Relaxed structures from a DFT study of N on O's site in Al2O3 (R-3c)

They can include metastable forms and reference structures, such as a clean host or a free molecule. Learned potentials proposed many of the starting structures, and made any amorphous part.

A periodic cell (Al76NO113, charge +1), relaxed in HSE06:
190
Lattice="4.7529 10.9763 -4.3267 7.1293 -9.6043 -4.3267 -11.8822 -1.372 -4.3267" pbc="T T T"
O -0.724 -1.474 -11.901
O 1.655 0.114 -11.886
O -0.911 1.373 -11.907
Al 0.002 0.005 -11.055
Al -0.002 -2.74 -10.571
Al -2.377 1.373 -10.59
Al 2.377 1.371 -10.569
O -4.037 -1.259 -9.751
O -4.035 1.253 -9.756
O -1.645 -5.368 -9.728
O -3.837 -4.112 -9.734
O 0.914 -4.107 -9.728
O -1.654 -2.851 -9.739
O 3.104 -2.848 -9.734
O 0.728 -1.251 -9.724
O 5.489 -1.255 -9.74
O -1.457 0.007 -9.735
O 3.297 0.004 -9.72
O 0.727 1.262 -9.715
O 5.494 1.261 -9.748
O -1.65 2.846 -9.73
O 3.1 2.843 -9.702
O -3.833 4.107 -9.744
O 0.923 4.1 -9.708
O -1.648 5.367 -9.736
Al -4.757 -5.48 -8.886
Al 0.002 -5.486 -8.889
Al -2.389 -1.371 -8.91
Al 2.378 -1.375 -8.9
Al 7.143 -1.36 -8.898
Al -4.756 2.736 -8.901
Al -0.013 2.735 -8.884
Al 4.776 2.745 -8.903
Al -2.372 6.854 -8.895
Al -4.735 -8.234 -8.405
Al -2.382 -4.121 -8.413
Al 2.362 -4.109 -8.415
Al -4.773 -0.008 -8.427
Al -0.015 -0.002 -8.409
Al 4.778 -0.017 -8.439
Al 9.517 -0.007 -8.416
Al -2.389 4.117 -8.421
Al 2.369 4.105 -8.392
Al -4.748 8.231 -8.4
O -0.914 -9.601 -7.562
O -3.095 -8.344 -7.556
O -5.477 -6.756 -7.571
O -0.725 -6.753 -7.56
O -3.299 -5.492 -7.559
O 1.453 -5.484 -7.569
O -5.486 -4.234 -7.574
O -0.734 -4.235 -7.569
O 4.011 -4.212 -7.575
O -3.118 -2.64 -7.578
O 1.639 -2.617 -7.573
O 6.393 -2.613 -7.572
O -5.686 -1.375 -7.576
O -0.932 -1.382 -7.579
O 8.585 -1.368 -7.578
O 3.816 -1.349 -7.564
O -3.124 -0.123 -7.601
O 6.411 -0.106 -7.585
O -5.49 1.48 -7.582
O 4.083 1.475 -7.588
O 8.796 1.483 -7.595
O -3.317 2.738 -7.6
O 6.218 2.747 -7.575
O -5.484 4.007 -7.574
O -0.731 4.01 -7.574
O 8.794 4.003 -7.585
O -7.857 5.605 -7.569
O -3.106 5.6 -7.574
O 1.642 5.588 -7.562
O -5.673 6.861 -7.562
O -0.922 6.864 -7.576
O -3.099 8.123 -7.566
O 1.616 -0.073 -7.519
O -0.727 1.477 -7.527
O 1.432 2.699 -7.487
O 4.016 3.98 -7.549
Al -2.416 1.356 -6.771
Al 2.498 1.369 -6.824
Al -7.126 -6.862 -6.735
Al -2.372 -6.861 -6.717
Al 2.384 -6.855 -6.737
Al -4.769 -2.753 -6.735
Al -0.017 -2.758 -6.741
Al 4.744 -2.734 -6.731
Al 9.503 -2.735 -6.73
Al -7.124 1.374 -6.723
Al 7.139 1.372 -6.747
Al -4.756 5.489 -6.73
Al -0.006 5.506 -6.728
Al 4.753 5.471 -6.719
Al -2.363 9.611 -6.74
Al 2.391 -9.592 -6.262
Al 4.757 -5.479 -6.262
Al -2.407 -1.404 -6.277
Al 2.358 -1.379 -6.251
Al 7.119 -1.371 -6.254
Al -4.764 2.755 -6.26
Al -2.381 6.868 -6.256
Al -4.751 -5.499 -6.243
Al -0.001 -5.5 -6.248
Al -7.126 -1.374 -6.24
Al 4.76 2.748 -6.24
Al -9.479 2.759 -6.232
Al -0.102 2.804 -6.23
Al 7.128 6.842 -6.25
Al 2.379 6.859 -6.243
O -1.755 2.685 -5.48
O 3.118 -8.116 -5.417
O 0.928 -6.863 -5.409
O 5.696 -6.868 -5.449
O -1.648 -5.614 -5.396
O 3.113 -5.601 -5.414
O 7.871 -5.584 -5.393
O -8.771 -4.02 -5.408
O -4.03 -4.014 -5.407
O 0.73 -4.021 -5.406
O 5.476 -3.997 -5.408
O -6.212 -2.751 -5.411
O -1.459 -2.761 -5.41
O 3.287 -2.737 -5.409
O -8.766 -1.492 -5.391
O -4.038 -1.496 -5.418
O 0.716 -1.516 -5.418
O 5.457 -1.468 -5.417
O -6.4 0.11 -5.407
O -1.7 0.069 -5.448
O 2.992 0.155 -5.401
O -8.57 1.376 -5.393
O -3.855 1.366 -5.435
O 5.645 1.367 -5.41
O -6.401 2.637 -5.407
O 3.014 2.584 -5.41
O -4.044 4.242 -5.413
O 0.707 4.231 -5.392
O 5.47 4.218 -5.404
O -1.46 5.506 -5.413
O 3.292 5.478 -5.402
O 5.478 6.738 -5.406
O 0.728 6.757 -5.409
O 3.11 8.35 -5.405
O 0.944 9.621 -5.418
O 0.433 1.5 -4.815
Al 4.774 -8.23 -4.59
Al -2.389 -4.13 -4.566
Al 2.388 -4.128 -4.567
Al -9.485 0.001 -4.554
Al -4.752 -0.007 -4.576
Al 4.725 0.003 -4.557
Al 2.365 4.12 -4.551
Al -2.4 4.152 -4.571
Al 4.758 8.224 -4.558
Al -0.134 -0.215 -4.548
Al -2.405 1.412 -4.172
Al 2.39 -6.864 -4.091
Al 0.008 -2.829 -4.08
Al -4.749 -2.747 -4.092
Al 4.752 -2.747 -4.091
Al -7.121 1.376 -4.082
Al -0.004 5.513 -4.082
Al 4.751 5.491 -4.078
Al 2.35 1.358 -3.986
N -0.54 1.411 -3.54
O 3.833 -4.122 -3.25
O 4.025 -1.263 -3.254
O -3.266 0.02 -3.267
O -3.102 2.868 -3.26
O 1.648 -5.392 -3.244
O -0.928 -4.148 -3.237
O -3.1 -2.861 -3.245
O 1.65 -2.882 -3.241
O -5.464 -1.257 -3.249
O -0.725 -1.322 -3.237
O 1.488 -0.07 -3.208
O -5.469 1.263 -3.25
O 4.017 1.256 -3.234
O 1.701 2.894 -3.191
O 3.844 4.118 -3.246
O -0.926 4.165 -3.242
O 1.649 5.389 -3.242
Al -2.375 -1.367 -2.407
Al 2.405 -1.416 -2.386
Al 0.038 2.829 -2.385
Al 0.099 -0.011 -1.913
O -1.597 -0.069 -1.16
O 0.939 -1.393 -1.062
O 0.754 1.492 -1.078

A periodic cell (Al76NO113, net moment 1 μB), relaxed in HSE06:
190
Lattice="4.7529 10.9763 -4.3267 7.1293 -9.6043 -4.3267 -11.8822 -1.372 -4.3267" pbc="T T T"
O -0.727 -1.481 -11.9
O 1.647 0.114 -11.9
O -0.923 1.374 -11.907
Al -0.002 0.003 -11.062
Al 0.004 -2.742 -10.575
Al -2.38 1.369 -10.584
Al 2.374 1.373 -10.577
O -1.657 2.852 -9.751
O -1.641 -5.372 -9.719
O -3.829 -4.11 -9.726
O 0.923 -4.116 -9.733
O -1.644 -2.853 -9.73
O 3.098 -2.851 -9.735
O -4.024 -1.26 -9.734
O 0.727 -1.259 -9.736
O 5.476 -1.25 -9.736
O -1.458 -0.002 -9.74
O 3.294 0.003 -9.735
O -4.027 1.26 -9.738
O 0.722 1.26 -9.743
O 5.48 1.266 -9.737
O 3.102 2.857 -9.735
O -3.838 4.114 -9.739
O 0.918 4.116 -9.738
O -1.657 5.378 -9.745
Al -4.751 -5.485 -8.893
Al 0.006 -5.486 -8.886
Al -2.376 -1.371 -8.893
Al 2.375 -1.37 -8.892
Al 7.125 -1.349 -8.891
Al -4.756 2.74 -8.894
Al -0.011 2.746 -8.913
Al 4.75 2.746 -8.892
Al -2.382 6.86 -8.898
Al -4.752 -8.23 -8.418
Al -2.374 -4.116 -8.405
Al 2.382 -4.117 -8.413
Al -4.754 -0.002 -8.414
Al 0.001 -0.005 -8.419
Al 4.749 0.002 -8.414
Al 9.507 0.003 -8.413
Al -2.391 4.115 -8.426
Al 2.368 4.11 -8.406
Al -4.756 8.234 -8.414
O -0.922 -9.602 -7.571
O -3.105 -8.342 -7.572
O -5.482 -6.748 -7.576
O -0.726 -6.747 -7.563
O -3.298 -5.488 -7.567
O 1.459 -5.487 -7.57
O -5.481 -4.228 -7.571
O -0.726 -4.228 -7.563
O 4.034 -4.228 -7.572
O -3.104 -2.633 -7.567
O 1.651 -2.636 -7.569
O 6.404 -2.618 -7.567
O -5.673 -1.374 -7.571
O -0.921 -1.374 -7.571
O 3.833 -1.373 -7.573
O 8.587 -1.363 -7.565
O -3.106 -0.114 -7.572
O 1.649 -0.117 -7.575
O 6.4 -0.105 -7.573
O -5.482 1.481 -7.571
O -0.736 1.473 -7.584
O 4.026 1.482 -7.572
O 8.777 1.487 -7.575
O -3.304 2.742 -7.577
O 1.454 2.723 -7.591
O 6.207 2.745 -7.572
O -5.481 4.005 -7.57
O -0.749 3.996 -7.606
O 4.019 4.001 -7.567
O 8.776 4.006 -7.581
O -7.853 5.604 -7.566
O -3.112 5.603 -7.579
O -5.674 6.862 -7.571
O -0.935 6.866 -7.577
O -3.109 8.127 -7.572
O 1.624 5.575 -7.534
Al -7.132 -6.862 -6.738
Al -2.378 -6.86 -6.726
Al 2.381 -6.857 -6.732
Al -4.754 -2.744 -6.729
Al 0.002 -2.745 -6.727
Al 4.756 -2.742 -6.73
Al 9.513 -2.733 -6.718
Al -7.126 1.367 -6.723
Al -2.385 1.369 -6.734
Al 2.382 1.364 -6.727
Al 7.13 1.374 -6.73
Al -4.754 5.489 -6.73
Al -0.063 5.481 -6.729
Al 4.748 5.484 -6.726
Al -2.378 9.611 -6.73
Al 2.376 -9.599 -6.252
Al -4.757 -5.488 -6.25
Al 4.752 -5.484 -6.257
Al -0.002 2.698 -6.292
Al -2.393 6.877 -6.253
Al 7.125 6.859 -6.251
Al -0.004 -5.489 -6.243
Al -7.131 -1.373 -6.249
Al -2.376 -1.375 -6.249
Al 2.377 -1.377 -6.25
Al 7.132 -1.369 -6.246
Al -4.753 2.746 -6.249
Al 4.756 2.739 -6.248
Al -9.502 2.754 -6.229
Al 2.363 6.852 -6.237
O 3.105 -8.117 -5.413
O 0.92 -6.859 -5.406
O 5.677 -6.854 -5.421
O -1.656 -5.6 -5.396
O 3.104 -5.598 -5.412
O 7.858 -5.598 -5.405
O -8.782 -4.004 -5.411
O -4.028 -4.009 -5.401
O 0.725 -4.008 -5.403
O 5.486 -4.006 -5.415
O -6.21 -2.744 -5.409
O -1.457 -2.746 -5.404
O 3.299 -2.747 -5.409
O -8.779 -1.483 -5.408
O -4.026 -1.486 -5.407
O 0.728 -1.492 -5.408
O 5.482 -1.485 -5.407
O -6.401 0.111 -5.406
O -1.649 0.109 -5.41
O 3.109 0.1 -5.408
O 0.927 1.343 -5.418
O -8.581 1.375 -5.4
O -3.832 1.372 -5.41
O 5.678 1.368 -5.408
O -6.398 2.633 -5.403
O -1.649 2.628 -5.421
O 3.124 2.612 -5.398
O -4.021 4.23 -5.409
N 0.749 4.19 -5.408
O 5.479 4.227 -5.407
O -1.479 5.513 -5.415
O 3.3 5.486 -5.395
O 5.479 6.749 -5.407
O 0.718 6.781 -5.401
O 3.101 8.343 -5.407
O 0.922 9.615 -5.409
Al 4.754 -8.228 -4.574
Al -2.381 -4.114 -4.56
Al 2.376 -4.117 -4.567
Al -9.506 0.001 -4.567
Al -4.751 0 -4.567
Al 0 -0.009 -4.569
Al 4.755 -0.003 -4.565
Al -2.361 4.123 -4.579
Al 4.75 8.234 -4.566
Al 2.415 4.094 -4.524
Al 2.373 -6.86 -4.088
Al -0.004 -2.751 -4.083
Al -4.757 -2.743 -4.086
Al 4.752 -2.745 -4.087
Al -7.129 1.375 -4.082
Al -2.372 1.373 -4.091
Al 2.378 1.361 -4.088
Al 0.037 5.54 -4.087
Al 4.757 5.495 -4.082
O -0.886 4.124 -3.284
O 1.645 -5.378 -3.244
O -0.933 -4.124 -3.24
O 3.829 -4.118 -3.249
O -3.109 -2.862 -3.244
O 1.646 -2.859 -3.244
O -5.481 -1.258 -3.245
O -0.729 -1.264 -3.245
O 4.025 -1.264 -3.244
O -3.296 0.001 -3.248
O 1.455 -0.006 -3.244
O -5.478 1.264 -3.245
O -0.722 1.261 -3.25
O 4.027 1.255 -3.24
O 1.667 2.844 -3.225
O -3.093 2.862 -3.249
O 3.844 4.118 -3.232
O 1.666 5.39 -3.21
Al -2.378 -1.374 -2.404
Al 2.376 -1.375 -2.403
Al 0.009 2.747 -2.411
Al 0.001 0.001 -1.924
O 0.919 -1.372 -1.082
O -1.648 -0.109 -1.085
O 0.728 1.485 -1.082

A periodic cell (Al76NO113, charge -1), relaxed in HSE06:
190
Lattice="4.7529 10.9763 -4.3267 7.1293 -9.6043 -4.3267 -11.8822 -1.372 -4.3267" pbc="T T T"
O -0.735 -1.486 -11.911
O 1.648 0.112 -11.904
O -0.925 1.368 -11.903
Al -0.001 -0.008 -11.039
Al -0.003 -2.749 -10.583
Al -2.372 1.37 -10.573
Al 2.374 1.363 -10.566
O 0.71 -1.279 -9.778
O 3.326 -0.003 -9.766
O 0.713 1.278 -9.767
O -1.65 -5.381 -9.735
O -3.832 -4.12 -9.735
O 0.915 -4.129 -9.748
O -1.654 -2.863 -9.739
O 3.094 -2.85 -9.735
O -4.021 -1.26 -9.735
O 5.494 -1.262 -9.744
O -1.46 0.002 -9.733
O -4.022 1.263 -9.734
O 5.492 1.264 -9.737
O -1.653 2.862 -9.737
O 3.104 2.854 -9.733
O -3.835 4.118 -9.736
O 0.918 4.118 -9.738
O -1.652 5.379 -9.736
Al -4.754 -5.49 -8.893
Al 0 -5.488 -8.893
Al -2.367 -1.369 -8.894
Al 7.128 -1.373 -8.891
Al 2.342 -1.334 -8.862
Al -4.754 2.745 -8.895
Al 0 2.737 -8.893
Al 4.757 2.738 -8.89
Al -2.379 6.861 -8.889
Al -4.753 -8.237 -8.412
Al -2.377 -4.116 -8.412
Al 2.379 -4.116 -8.415
Al -4.75 0 -8.414
Al 0.036 -0.004 -8.367
Al 4.742 -0.01 -8.41
Al 9.505 0 -8.415
Al -2.377 4.118 -8.412
Al 2.375 4.116 -8.411
Al -4.755 8.232 -8.412
O -0.918 -9.601 -7.578
O -3.102 -8.341 -7.578
O -5.481 -6.751 -7.572
O -0.729 -6.752 -7.57
O -3.299 -5.49 -7.572
O 1.455 -5.501 -7.577
O -5.483 -4.232 -7.569
O -0.731 -4.234 -7.571
O 4.032 -4.241 -7.571
O 1.645 -2.695 -7.565
O -3.116 -2.639 -7.574
O 6.412 -2.639 -7.566
O -5.671 -1.37 -7.568
O -0.948 -1.392 -7.573
O 3.887 -1.401 -7.578
O 8.587 -1.373 -7.572
O -3.11 -0.111 -7.569
N 1.662 -0.136 -7.571
O 6.407 -0.112 -7.572
O -5.48 1.484 -7.571
O -0.747 1.504 -7.575
O 4.055 1.497 -7.571
O 8.776 1.484 -7.574
O -3.302 2.747 -7.572
O 1.446 2.77 -7.568
O 6.219 2.752 -7.569
O -5.481 4.005 -7.574
O -0.735 4.015 -7.571
O 4.027 4.01 -7.574
O 8.779 4.006 -7.573
O -7.861 5.597 -7.576
O -3.107 5.6 -7.571
O 1.647 5.604 -7.572
O -5.676 6.852 -7.586
O -0.922 6.86 -7.572
O -3.102 8.118 -7.578
Al 2.361 1.338 -6.776
Al -7.131 -6.86 -6.73
Al -2.378 -6.865 -6.728
Al 2.377 -6.862 -6.731
Al -4.756 -2.746 -6.73
Al 0.013 -2.741 -6.733
Al 4.751 -2.747 -6.728
Al 9.504 -2.746 -6.729
Al -7.129 1.373 -6.729
Al -2.377 1.373 -6.733
Al 7.129 1.373 -6.731
Al -4.756 5.494 -6.727
Al -0.005 5.489 -6.729
Al 4.754 5.487 -6.732
Al -2.377 9.606 -6.728
Al -0.001 -5.49 -6.25
Al 4.754 -5.49 -6.252
Al -2.374 -1.379 -6.254
Al 2.36 -1.324 -6.281
Al -9.506 2.741 -6.252
Al -4.753 2.746 -6.251
Al 0.005 2.74 -6.25
Al 4.745 2.738 -6.251
Al 2.375 6.858 -6.251
Al 7.128 6.862 -6.254
Al 2.378 -9.604 -6.249
Al -4.755 -5.49 -6.25
Al -7.131 -1.37 -6.248
Al 7.13 -1.372 -6.248
Al -2.387 6.866 -6.24
O 3.108 -8.12 -5.41
O 0.922 -6.863 -5.409
O 5.674 -6.86 -5.408
O -1.651 -5.603 -5.408
O 3.104 -5.599 -5.41
O 7.857 -5.6 -5.408
O -8.778 -4.006 -5.408
O -4.028 -4.007 -5.407
O 0.721 -4.019 -5.399
O 5.481 -4.008 -5.407
O -1.465 -2.752 -5.406
O -6.207 -2.743 -5.406
O 3.297 -2.734 -5.409
O -8.778 -1.484 -5.406
O -4.024 -1.485 -5.408
O 0.715 -1.511 -5.377
O 5.494 -1.486 -5.395
O -6.398 0.111 -5.406
O -1.649 0.11 -5.409
O 3.129 0.117 -5.365
O -8.583 1.373 -5.407
O -3.833 1.372 -5.409
O 0.913 1.393 -5.376
O 5.682 1.374 -5.404
O -6.401 2.63 -5.409
O -1.651 2.635 -5.406
O 3.105 2.638 -5.41
O -4.024 4.226 -5.409
O 0.724 4.233 -5.406
O 5.48 4.226 -5.409
O -1.458 5.491 -5.405
O 3.296 5.487 -5.409
O 0.729 6.749 -5.408
O 5.478 6.747 -5.411
O 3.102 8.341 -5.411
O 0.923 9.604 -5.409
Al 4.755 -8.233 -4.565
Al -2.378 -4.118 -4.567
Al 2.376 -4.105 -4.577
Al -9.505 0 -4.562
Al -4.751 -0.001 -4.567
Al 0.009 -0.003 -4.577
Al 4.759 0 -4.56
Al -2.376 4.116 -4.565
Al 2.376 4.11 -4.57
Al 4.751 8.234 -4.569
Al 2.378 -6.856 -4.087
Al -4.755 -2.745 -4.086
Al -0.002 -2.743 -4.088
Al 4.748 -2.741 -4.09
Al -7.129 1.371 -4.086
Al -2.372 1.37 -4.089
Al 2.384 1.369 -4.104
Al 0.002 5.487 -4.086
Al 4.752 5.487 -4.089
O 1.65 -5.376 -3.244
O -0.923 -4.117 -3.243
O 3.832 -4.117 -3.247
O -3.107 -2.855 -3.244
O 1.649 -2.859 -3.239
O -5.479 -1.26 -3.247
O -0.733 -1.262 -3.239
O 4.032 -1.264 -3.231
O -3.297 -0.001 -3.246
O 1.455 0 -3.24
O -5.478 1.26 -3.246
O -0.732 1.258 -3.239
O 4.03 1.265 -3.232
O -3.103 2.85 -3.244
O 1.655 2.857 -3.24
O -0.917 4.112 -3.244
O 3.835 4.118 -3.244
O 1.651 5.375 -3.245
Al -2.377 -1.373 -2.403
Al 2.377 -1.371 -2.405
Al 0.004 2.74 -2.405
Al 0 -0.001 -1.928
O 0.92 -1.373 -1.084
O -1.651 -0.112 -1.083
O 0.728 1.483 -1.082

A periodic cell (Al76NO113, charge +1), relaxed in DD-r2SCAN (32.2% exact exchange):
190
Lattice="4.7188 10.8976 -4.2966 7.0782 -9.5354 -4.2966 -11.797 -1.3622 -4.2966" pbc="T T T"
O -0.719 -1.461 -11.819
O 1.643 0.114 -11.804
O -0.903 1.365 -11.825
Al 0.003 0.006 -10.977
Al -0.001 -2.719 -10.498
Al -2.36 1.365 -10.517
Al 2.361 1.363 -10.496
O -1.632 -5.328 -9.66
O -3.81 -4.081 -9.666
O 0.907 -4.076 -9.661
O -1.641 -2.828 -9.671
O 3.082 -2.825 -9.666
O -4.008 -1.249 -9.683
O 0.723 -1.241 -9.656
O 5.45 -1.245 -9.672
O -1.447 0.009 -9.667
O 3.273 0.006 -9.653
O -4.006 1.247 -9.688
O 5.455 1.254 -9.68
O -1.637 2.826 -9.662
O -3.806 4.079 -9.676
O -1.636 5.331 -9.668
O 0.723 1.255 -9.648
O 3.079 2.824 -9.635
O 0.916 4.072 -9.64
Al -4.722 -5.439 -8.824
Al 0.003 -5.444 -8.827
Al -2.371 -1.36 -8.848
Al 2.361 -1.363 -8.837
Al 7.092 -1.348 -8.836
Al -4.721 2.718 -8.838
Al -0.013 2.717 -8.821
Al 4.741 2.727 -8.84
Al -2.355 6.806 -8.832
Al -2.364 -4.089 -8.355
Al 2.346 -4.078 -8.358
Al -4.738 -0.006 -8.369
Al -0.014 -0.001 -8.351
Al 4.744 -0.014 -8.381
Al 9.449 -0.004 -8.358
Al -2.371 4.089 -8.362
Al -4.701 -8.173 -8.347
Al 2.352 4.077 -8.334
Al -4.713 8.174 -8.342
O -0.906 -9.53 -7.51
O -3.073 -8.282 -7.504
O -5.438 -6.707 -7.518
O -0.72 -6.703 -7.507
O -3.274 -5.451 -7.506
O 1.444 -5.443 -7.517
O -5.447 -4.201 -7.521
O -0.729 -4.202 -7.516
O 3.983 -4.179 -7.522
O -3.095 -2.62 -7.525
O 1.628 -2.597 -7.521
O 6.347 -2.593 -7.52
O -5.644 -1.364 -7.523
O -0.924 -1.37 -7.526
O 8.525 -1.356 -7.525
O 3.79 -1.337 -7.511
O -3.101 -0.12 -7.548
O 1.605 -0.071 -7.467
O 6.365 -0.102 -7.533
O -5.45 1.47 -7.53
O -0.721 1.467 -7.475
O 4.053 1.466 -7.535
O 8.733 1.474 -7.542
O -3.292 2.72 -7.547
O 6.174 2.729 -7.523
O -5.444 3.981 -7.522
O -0.726 3.983 -7.521
O 3.987 3.954 -7.497
O 8.731 3.977 -7.532
O 1.631 5.549 -7.509
O -7.801 5.566 -7.517
O -3.084 5.561 -7.521
O -5.631 6.814 -7.51
O -0.914 6.817 -7.523
O -3.077 8.067 -7.514
O 1.423 2.682 -7.435
Al 2.48 1.36 -6.774
Al -7.075 -6.812 -6.687
Al -2.355 -6.811 -6.669
Al 2.368 -6.804 -6.689
Al -4.734 -2.731 -6.687
Al -0.015 -2.737 -6.693
Al 4.71 -2.713 -6.684
Al 9.436 -2.713 -6.683
Al -2.398 1.348 -6.723
Al -7.072 1.365 -6.676
Al 7.088 1.364 -6.699
Al 4.72 5.434 -6.672
Al -4.721 5.452 -6.682
Al -0.005 5.468 -6.68
Al -2.346 9.543 -6.692
Al 2.374 -9.521 -6.22
Al -4.716 -5.458 -6.2
Al -0.001 -5.459 -6.206
Al 4.723 -5.438 -6.219
Al -7.074 -1.362 -6.198
Al -2.389 -1.392 -6.234
Al 2.342 -1.368 -6.208
Al 7.068 -1.359 -6.211
Al -9.41 2.741 -6.19
Al -4.729 2.737 -6.218
Al 4.726 2.73 -6.197
Al -0.099 2.783 -6.186
Al -2.363 6.82 -6.213
Al 2.363 6.811 -6.201
Al 7.077 6.795 -6.207
O 3.097 -8.057 -5.38
O 0.921 -6.812 -5.371
O 5.655 -6.817 -5.411
O -1.636 -5.571 -5.358
O 3.092 -5.559 -5.376
O 7.816 -5.541 -5.355
O -8.707 -3.99 -5.371
O -4 -3.984 -5.369
O 0.725 -3.991 -5.368
O 5.438 -3.967 -5.371
O -6.168 -2.73 -5.373
O -1.449 -2.739 -5.372
O 3.263 -2.716 -5.371
O -8.702 -1.479 -5.354
O -4.008 -1.483 -5.38
O 0.712 -1.503 -5.381
O 5.419 -1.455 -5.379
O -6.354 0.111 -5.37
O -1.686 0.071 -5.41
O 2.972 0.154 -5.363
O -8.509 1.368 -5.356
O -3.829 1.357 -5.398
O 5.605 1.359 -5.372
O -6.354 2.62 -5.369
O 2.994 2.568 -5.372
O -1.741 2.668 -5.441
O -4.014 4.212 -5.375
O 0.703 4.202 -5.354
O 5.432 4.189 -5.367
O 3.268 5.441 -5.365
O -1.45 5.468 -5.375
O 0.724 6.711 -5.371
O 5.44 6.692 -5.368
O 3.089 8.292 -5.368
O 0.937 9.553 -5.38
O 0.433 1.492 -4.786
Al 4.74 -8.169 -4.556
Al -2.371 -4.099 -4.533
Al 2.371 -4.096 -4.535
Al -0.129 -0.21 -4.517
Al -9.417 0.002 -4.521
Al -4.718 -0.005 -4.544
Al 4.692 0.005 -4.525
Al -2.382 4.123 -4.538
Al 2.349 4.092 -4.519
Al 4.724 8.166 -4.526
Al 2.373 -6.813 -4.063
Al 0.008 -2.806 -4.052
Al -4.715 -2.725 -4.064
Al 4.718 -2.726 -4.063
Al -7.069 1.368 -4.055
Al -2.39 1.404 -4.146
Al -0.003 5.476 -4.055
Al 4.717 5.453 -4.051
Al 2.334 1.351 -3.96
N -0.535 1.404 -3.516
O 1.636 -5.352 -3.222
O -0.92 -4.115 -3.215
O 3.807 -4.09 -3.227
O 1.638 -2.858 -3.219
O -3.078 -2.838 -3.223
O -0.719 -1.309 -3.215
O 3.996 -1.253 -3.231
O -5.425 -1.247 -3.227
O 1.478 -0.067 -3.186
O -3.242 0.021 -3.245
O 3.989 1.25 -3.212
O -5.429 1.256 -3.227
O -3.079 2.848 -3.237
O 1.689 2.875 -3.168
O -0.918 4.137 -3.219
O 3.818 4.091 -3.223
O 1.638 5.353 -3.22
Al -2.357 -1.356 -2.39
Al 2.388 -1.404 -2.369
Al 0.039 2.813 -2.366
Al 0.098 -0.011 -1.9
O -1.586 -0.066 -1.15
O 0.933 -1.382 -1.055
O 0.749 1.482 -1.072
